Relaxed surfaces of Cd2Zn4N3F9H6 (P21)

Miller indices refer to the conventional cell with roughly a = 6.2 Å, b = 7.7 Å, c = 12.7 Å, beta = 90.2°. A slab's termination, or an adsorbate's site, needn't be the most stable one. Unless it was free, the lattice is the bulk crystal's, which may come from another functional.

A (013) slab (12 Cd, 54 F, 36 H, 18 N and 24 Zn atoms), relaxed in r2SCAN with the first 48 atoms held:
144
Lattice="6.1942 0 0 0.0087 25.8623 0 0 0 24.6159" pbc="T T F"
F 4.915 0.252 10.928
F 1.262 4.602 10.855
F 4.841 8.956 10.87
F 1.253 13.216 10.875
F 4.932 17.506 10.912
F 1.344 21.838 10.958
F 2.003 1.653 11.645
Zn 3.937 1.794 11.727
F 4.174 5.95 11.67
Zn 2.24 6.094 11.747
F 2.136 10.546 11.842
F 1.806 19.19 11.78
Zn 2.09 23.5 11.778
F 4.049 23.501 11.798
Zn 4.095 10.528 11.851
F 4.38 14.84 11.85
Cd 2.209 14.989 11.912
Cd 3.976 19.321 11.874
H 1.649 8.513 12.049
H 4.523 4.15 12.245
H 4.907 12.836 12.151
H 1.268 25.75 12.181
H 4.868 21.762 12.306
H 1.307 17.431 12.364
Cd 0.746 3.193 12.539
Cd 5.431 7.52 12.509
N 1.38 7.645 12.504
Zn 0.945 11.923 12.519
N 4.797 3.255 12.648
N 5.198 11.956 12.576
Zn 5.306 16.358 12.626
Zn 5.241 24.802 12.613
N 0.987 24.868 12.611
Zn 0.88 20.648 12.662
N 5.165 20.89 12.739
N 1.021 16.55 12.791
F 4.023 0.377 13.308
F 2.033 4.827 13.426
F 4.144 9.133 13.432
F 2.154 13.27 13.376
F 2.135 22.052 13.363
H 1.654 7.774 13.477
F 4.05 17.692 13.451
H 4.528 3.324 13.625
H 4.918 12.055 13.552
H 1.278 24.969 13.583
H 4.878 20.99 13.713
H 1.317 16.641 13.76
F 1.435 6.679 7.237
F 4.676 2.533 7.268
F 4.574 10.95 7.333
F 1.373 15.467 7.341
F 4.917 19.681 7.299
F 1.492 24.022 7.263
F 2.094 21.01 7.944
F 4.144 25.345 8.012
H 1.634 1.989 8.132
F 1.877 12.719 8.08
F 3.972 17.049 8.124
F 2.216 4.048 8.194
F 4.288 8.271 8.181
Cd 2.146 8.406 8.237
Zn 3.985 21.061 8.194
H 4.935 6.317 8.319
Cd 4.018 12.749 8.294
Zn 2.057 16.925 8.334
H 4.607 23.49 8.27
Zn 2.251 25.424 8.275
Zn 4.134 3.981 8.359
H 1.218 10.886 8.411
H 4.884 15.238 8.444
H 1.271 19.244 8.371
Cd 5.419 1.051 8.717
N 1.375 1.205 8.728
Zn 0.982 5.43 8.706
Cd 0.815 22.541 8.743
N 5.231 5.489 8.838
Zn 5.224 9.813 8.838
Zn 0.892 14.165 8.834
Zn 5.241 18.325 8.781
N 4.854 22.659 8.806
N 0.957 10.047 8.93
N 0.983 18.42 8.901
N 5.175 14.411 8.962
H 1.66 1.487 9.663
F 4.045 19.715 9.713
H 4.969 5.699 9.801
F 2.075 6.776 9.81
F 2.153 15.492 9.77
H 4.56 22.882 9.755
F 4.191 2.606 9.882
H 1.283 10.234 9.877
F 4.106 11.186 9.91
H 4.883 14.587 9.922
H 1.244 18.636 9.862
F 2.024 24.169 9.87
F 4.743 6.748 14.484
F 1.23 11.175 14.459
F 4.864 15.508 14.474
F 1.26 19.759 14.477
F 4.989 24.049 14.523
F 1.384 2.471 14.567
Zn 2.112 4.175 15.416
Zn 3.85 8.32 15.367
Zn 2.336 12.592 15.362
F 1.916 8.229 15.463
F 4.28 12.54 15.513
Zn 4.029 17.041 15.486
Cd 3.86 25.78 15.509
F 4.065 4.11 15.597
F 2.061 17.067 15.62
Cd 2.245 21.495 15.586
F 4.416 21.329 15.686
F 1.697 25.745 15.82
Zn 5.223 5.614 16.047
Zn 0.884 18.563 16.017
H 1.322 6.393 16.13
Cd 0.652 9.898 16.129
Cd 5.528 14.221 16.115
Zn 0.752 1.532 16.208
H 4.794 19.312 16.182
Zn 5.331 22.976 16.15
N 0.933 5.467 16.321
H 1.859 14.903 16.291
H 4.617 2.312 16.381
N 1.431 13.986 16.417
N 5.183 18.384 16.352
N 4.79 9.582 16.527
H 4.323 10.488 16.502
N 5.061 1.411 16.563
H 1.396 23.803 16.615
N 0.966 22.882 16.682
F 4.011 6.8 16.91
F 2.202 11.156 16.875
F 3.887 23.989 16.898
F 1.98 2.755 17.006
F 4.12 15.601 16.953
F 2.049 19.736 16.986
H 1.125 5.303 17.306
H 5.031 18.225 17.345
H 1.618 13.745 17.386
H 4.892 1.238 17.55
H 4.649 9.221 17.465
H 1.073 22.6 17.651

A (001) slab (4 Cd, 18 F, 12 H, 6 N and 8 Zn atoms), relaxed in r2SCAN:
48
Lattice="6.1942 0 0 0 7.5306 0 0 0 26.2803" pbc="T T F"
H 4.786 3.67 6.296
N 4.815 3.664 7.309
H 4.285 4.488 7.598
F 2.003 2.141 7.793
F 4.718 0.385 7.998
Zn 3.908 2.101 8.04
Cd 0.639 3.835 7.996
F 2.248 5.235 8.062
H 1.22 0.585 8.999
N 0.999 0.115 9.877
Zn 2.097 6.018 9.923
Zn 5.24 0.066 9.982
F 4.23 1.924 9.989
F 0.842 4.378 10.099
F 4.054 6.077 10.051
H 1.324 0.767 10.591
H 4.782 4.879 11.518
F 1.796 2.383 11.893
F 2.17 5.477 11.982
F 4.873 0.423 12.065
Cd 3.953 2.485 12.166
Zn 0.801 4.025 12.176
N 5.099 4.29 12.288
H 1.335 1.035 13.149
H 4.851 4.8 13.131
N 1.086 0.525 13.993
Zn 5.385 0.259 14.105
Cd 2.232 6.251 14.114
F 1.312 4.188 14.215
F 4.016 1.712 14.299
F 4.389 6.149 14.387
H 1.404 1.114 14.762
H 4.862 4.532 15.689
F 5.343 0.613 16.181
F 2.132 2.312 16.229
Zn 0.946 3.832 16.298
F 1.955 5.689 16.291
Zn 4.089 2.253 16.357
N 5.187 3.88 16.403
H 4.965 4.35 17.282
F 3.938 1.47 18.218
Zn 2.278 5.866 18.241
Cd 5.546 0.07 18.284
F 1.468 4.15 18.283
F 4.183 5.906 18.488
H 1.901 0.722 18.682
N 1.37 7.43 18.971
H 1.399 7.436 19.984

A (012) slab (12 Cd, 54 F, 36 H, 18 N and 24 Zn atoms), relaxed in r2SCAN with the first 77 atoms held:
144
Lattice="6.1942 0 0 0.0087 19.6292 0 0 0 30.5216" pbc="T T F"
Zn 2.09 14.199 11.625
F 4.049 14.197 11.645
H 4.868 12.393 11.819
F 1.262 1.585 12.019
Zn 0.88 11.233 11.961
N 5.165 11.456 12.082
F 4.05 8.182 12.184
F 2.011 18.169 12.245
H 1.317 7.091 12.292
H 1.268 16.334 12.441
Zn 3.946 18.292 12.351
Zn 5.241 15.322 12.689
N 0.987 15.388 12.699
F 4.841 5.859 12.846
F 2.135 12.481 12.912
F 4.174 2.756 13.071
H 4.878 11.373 13.057
Zn 2.24 2.883 13.174
H 4.523 0.88 13.3
Cd 0.755 19.515 13.41
N 4.805 19.555 13.528
F 1.253 10.043 13.647
F 4.031 16.605 13.639
H 1.278 15.306 13.673
H 1.649 5.203 13.922
F 2.136 7.24 14.098
Zn 4.095 7.22 14.104
Cd 5.431 4.142 14.188
N 1.38 4.266 14.207
F 4.932 14.251 14.484
H 4.536 19.441 14.502
F 2.033 1.325 14.586
H 4.907 9.432 14.83
F 4.38 11.457 14.909
Zn 0.945 8.466 15.02
Cd 2.209 11.592 14.997
N 5.198 8.488 15.083
H 1.654 4.211 15.187
F 1.344 18.498 15.338
F 4.144 5.555 15.397
F 1.806 15.743 15.651
Cd 3.976 15.854 15.769
H 1.307 13.906 15.897
Zn 5.306 12.803 15.954
F 4.915 3.075 16.108
H 4.918 8.403 16.06
F 2.154 9.629 16.114
N 1.021 12.961 16.152
Zn 2.082 0.348 16.454
F 4.04 0.346 16.475
H 4.868 18.171 16.649
F 1.262 7.363 16.849
Zn 0.88 17.011 16.791
N 5.165 17.234 16.911
F 4.05 13.96 17.013
F 2.003 4.318 17.074
H 1.317 12.869 17.121
Zn 3.937 4.441 17.181
H 1.259 2.483 17.271
N 0.978 1.537 17.528
Zn 5.232 1.471 17.518
F 4.841 11.637 17.676
F 2.135 18.259 17.741
F 4.174 8.535 17.901
H 4.878 17.151 17.886
Zn 2.24 8.661 18.003
H 4.523 6.659 18.13
Cd 0.746 5.664 18.239
N 4.797 5.704 18.358
H 1.27 1.455 18.502
F 4.023 2.754 18.469
F 1.253 15.821 18.477
H 1.649 10.982 18.751
F 2.136 13.018 18.927
Zn 4.095 12.998 18.933
Cd 5.431 9.92 19.018
N 1.38 10.044 19.037
F 1.816 13.173 7.483
F 0.478 16.354 7.853
F 4.563 0.266 8.022
H 4.146 15.007 8.207
F 3.719 16.909 8.181
Cd 0.351 14.229 8.547
Zn 3.208 12.793 8.723
N 4.443 14.269 8.845
F 1.406 4.444 8.886
F 3.863 11.083 8.897
Zn 1.991 17.103 8.877
H 1.402 19.515 9.044
Cd 5.283 18.088 9.062
F 2.254 1.698 9.27
Zn 4.16 1.428 9.445
N 1.12 18.662 9.519
F 4.826 8.357 9.667
H 4.315 14.689 9.761
H 4.903 3.73 9.911
F 1.869 15.392 9.924
Zn 0.982 2.9 10.029
F 4.37 5.626 10.105
N 5.246 2.819 10.219
Cd 2.255 5.867 10.206
F 1.648 12.819 10.287
H 1.326 18.815 10.499
F 4.121 19.411 10.662
Cd 4.092 10.017 10.79
F 1.887 10.04 10.927
Zn 5.326 7.039 11.003
H 1.325 8.177 11.099
H 5.018 2.798 11.211
N 1.033 7.225 11.323
F 4.902 16.899 11.266
F 2.075 3.944 11.429
F 4.994 0.421 19.299
H 4.558 5.572 19.332
F 2.275 6.739 19.569
Zn 0.942 14.317 19.72
Cd 2.243 17.291 19.825
H 1.705 10.005 19.999
F 4.417 17.174 19.96
N 5.245 14.132 20.055
H 4.873 15.081 20.09
F 4.193 11.325 20.155
F 1.668 1.779 20.477
F 5.284 8.141 20.473
Cd 3.855 1.94 20.559
F 0.411 5.075 20.558
Zn 5.348 18.691 20.689
F 2.097 15.309 20.905
H 5.088 13.755 20.986
N 0.99 18.48 21.179
Zn 0.768 3.25 21.323
Zn 2.588 6.004 21.342
H 1.444 19.386 21.26
Zn 5.974 6.817 21.546
F 2.524 4.033 21.63
F 3.945 19.593 21.672
N 5.259 2.82 22.037
F 4.376 5.917 22.082
H 1.11 18.027 22.078
H 4.791 3.649 22.395
N 1.402 6.991 22.562
H 1.69 7.955 22.679
H 5.266 2.13 22.781
H 1.379 6.589 23.491

A (010) slab (8 Cd, 36 F, 24 H, 12 N and 16 Zn atoms), relaxed in r2SCAN with the first 43 atoms held:
96
Lattice="6.1942 0 0 0.0087 12.5882 0 0 0 29.307" pbc="T T F"
Zn 4.104 3.105 11.449
F 2.145 3.122 11.46
F 1.815 7.384 11.45
Cd 3.985 7.365 11.61
Cd 0.763 11.522 12.907
Zn 0.953 3.201 12.993
N 5.207 3.167 13.049
N 4.814 11.457 13.014
Zn 0.888 7.322 13.153
F 1.271 1.091 13.319
F 1.262 5.266 13.322
N 5.174 7.373 13.402
F 1.353 9.391 13.363
H 4.926 2.362 13.611
H 4.916 3.967 13.611
H 4.545 10.637 13.55
H 4.54 12.244 13.6
H 4.887 6.571 13.964
H 4.877 8.176 13.953
F 2.163 3.108 14.586
F 2.144 7.393 14.721
F 2.05 11.543 14.766
F 4.183 1.035 14.892
Zn 2.249 1.038 15.055
F 4.388 5.205 15.215
Zn 2.099 9.483 15.214
F 4.058 9.466 15.225
Cd 2.218 5.223 15.376
Cd 5.439 1.066 16.672
N 1.389 1.131 16.779
N 0.996 9.421 16.815
Zn 5.249 9.387 16.758
Zn 5.315 5.266 16.919
F 4.85 3.197 17.129
F 4.941 7.322 17.087
F 4.932 11.498 17.084
N 1.029 5.216 17.167
H 1.658 1.951 17.315
H 1.663 0.344 17.365
H 1.287 8.621 17.377
H 1.277 10.226 17.376
H 1.326 4.413 17.718
H 1.316 6.017 17.729
F 1.667 7.692 7.121
F 1.757 11.27 7.286
F 4.199 0.927 7.499
F 3.772 9.429 7.741
F 4.25 5.116 7.753
Zn 1.839 9.436 7.892
Zn 2.755 12.559 8.269
Cd 2.555 6.225 8.398
H 1.733 2.135 8.8
Cd 5.598 0.994 9.125
N 1.54 1.206 9.166
Zn 4.984 9.365 9.169
Zn 5.376 5.09 9.275
F 4.297 11.595 9.342
F 4.4 7.328 9.374
N 0.69 9.447 9.477
F 5.044 3.124 9.644
N 1.041 5.339 9.667
H 1.415 4.457 10.02
H 0.946 10.289 9.995
H 1.802 1.265 10.148
H 0.961 8.692 10.109
H 1.13 5.954 10.478
F 4.085 5.183 10.832
F 3.969 9.522 10.872
F 4.244 1.027 10.962
F 1.934 11.639 11.043
Zn 3.843 11.586 11.369
F 2.331 3.033 18.536
F 4.196 9.498 18.45
F 4.337 1.006 18.637
F 4.182 5.219 18.566
F 2.01 11.533 18.557
F 1.913 7.537 18.728
Zn 3.924 11.552 18.836
Zn 4.259 3.095 19.14
Cd 4.07 7.341 19.276
H 6.08 4.466 20.052
N 5.925 3.477 20.233
Zn 1.47 2.647 20.3
Cd 0.679 11.451 20.323
Zn 1.28 7.833 20.596
N 4.742 11.486 20.601
F 1.456 0.781 20.81
F 3.231 2.991 20.928
N 5.617 7.514 20.868
F 1.785 9.712 20.885
H 4.382 10.704 21.137
H 4.5 12.328 21.116
H 5.496 3.453 21.156
F 2.838 6.985 21.189
H 5.45 6.658 21.389
H 5.209 8.22 21.474
